Relaxed structures from a DFT study of gaseous Zn(Me-amd)2; name: bis(N,N'-dimethylacetamidinato)zinc

They can include metastable forms and fragments. An ion may have rearranged or come apart. Learned potentials proposed many of the starting structures.

The neutral form of Zn(Me-amd)2 (8 C, 18 H, 4 N and 1 Zn atoms, singlet), relaxed in ωB97X-D3(BJ):
31
pbc="F F F"
Zn 0.001 -0.001 0
C -1.616 2.268 1.846
N -0.542 1.442 1.345
C 0.695 1.483 1.822
C 1.155 2.384 2.938
N 1.517 0.638 1.21
C 2.908 0.519 1.573
H -1.422 3.35 1.723
H -2.532 2.04 1.282
H -1.839 2.085 2.914
H 1.963 3.041 2.58
H 0.344 3.008 3.333
H 1.569 1.781 3.76
H 3.47 1.464 1.44
H 3.385 -0.235 0.931
H 3.054 0.194 2.621
C -1.23 -3.107 -0.065
N -0.754 -1.826 -0.533
C -0.706 -1.487 -1.814
C -1.13 -2.377 -2.954
N -0.236 -0.261 -2.011
C -0.1 0.308 -3.33
H -0.628 -3.955 -0.441
H -2.286 -3.299 -0.334
H -1.169 -3.129 1.032
H -1.489 -3.355 -2.609
H -1.93 -1.89 -3.531
H -0.284 -2.534 -3.641
H 0.304 1.327 -3.243
H -1.064 0.385 -3.868
H 0.594 -0.263 -3.976

The cation of Zn(Me-amd)2 (8 C, 18 H, 4 N and 1 Zn atoms, charge +1, doublet), relaxed in ωB97X-D3(BJ):
31
pbc="F F F"
Zn -0.017 -0.062 -0.064
C -1.619 2.254 1.819
N -0.516 1.447 1.356
C 0.711 1.527 1.872
C 1.163 2.427 2.979
N 1.503 0.659 1.233
C 2.899 0.514 1.566
H -1.392 3.327 1.695
H -2.517 2.006 1.241
H -1.813 2.067 2.889
H 1.961 3.094 2.616
H 0.346 3.042 3.373
H 1.582 1.829 3.802
H 3.427 1.475 1.446
H 3.356 -0.238 0.912
H 3.012 0.201 2.618
C -1.237 -3.119 -0.057
N -0.756 -1.84 -0.54
C -0.708 -1.504 -1.828
C -1.137 -2.389 -2.962
N -0.229 -0.275 -2.021
C -0.082 0.309 -3.339
H -0.634 -3.964 -0.432
H -2.292 -3.301 -0.324
H -1.171 -3.133 1.04
H -1.494 -3.365 -2.617
H -1.94 -1.897 -3.532
H -0.294 -2.542 -3.653
H 0.325 1.325 -3.241
H -1.046 0.39 -3.872
H 0.611 -0.265 -3.977

The anion of Zn(Me-amd)2 (8 C, 18 H, 4 N and 1 Zn atoms, charge -1, doublet), relaxed in ωB97X-D3(BJ):
31
pbc="F F F"
Zn -0.35 1.203 -0.474
C 0.278 1.964 2.814
N 0.546 1.628 1.442
C 1.767 1.567 0.938
C 3.029 1.838 1.732
N 1.81 1.247 -0.346
C 3.053 1.137 -1.058
H 0.637 2.974 3.105
H -0.812 1.959 2.972
H 0.708 1.241 3.539
H 3.577 2.687 1.29
H 2.821 2.068 2.785
H 3.697 0.964 1.69
H 3.646 2.076 -1.068
H 2.842 0.883 -2.11
H 3.718 0.34 -0.664
C -0.085 -1.604 0.307
N -0.92 -0.712 -0.475
C -1.95 -1.308 -1.105
C -2.843 -0.397 -1.928
N -2.169 -2.594 -1.013
C -3.301 -3.141 -1.724
H 0.364 -2.4 -0.319
H -0.666 -2.127 1.09
H 0.72 -1.025 0.783
H -2.497 0.646 -1.88
H -2.855 -0.716 -2.983
H -3.882 -0.441 -1.563
H -3.349 -4.23 -1.549
H -3.252 -3.001 -2.826
H -4.281 -2.726 -1.401
